Relaxed crystal structures

NbCo2Si2 (I4/mmm), relaxed in r2SCAN:
{"group": "I4/mmm", "cell": {"a": 3.6, "c": 9.698}, "sites": [["Nb", "2a", 0, 0, 0], ["Co", "4d", 0, 0.5, 0.25], ["Si", "4e", 0, 0, 0.3806]]}
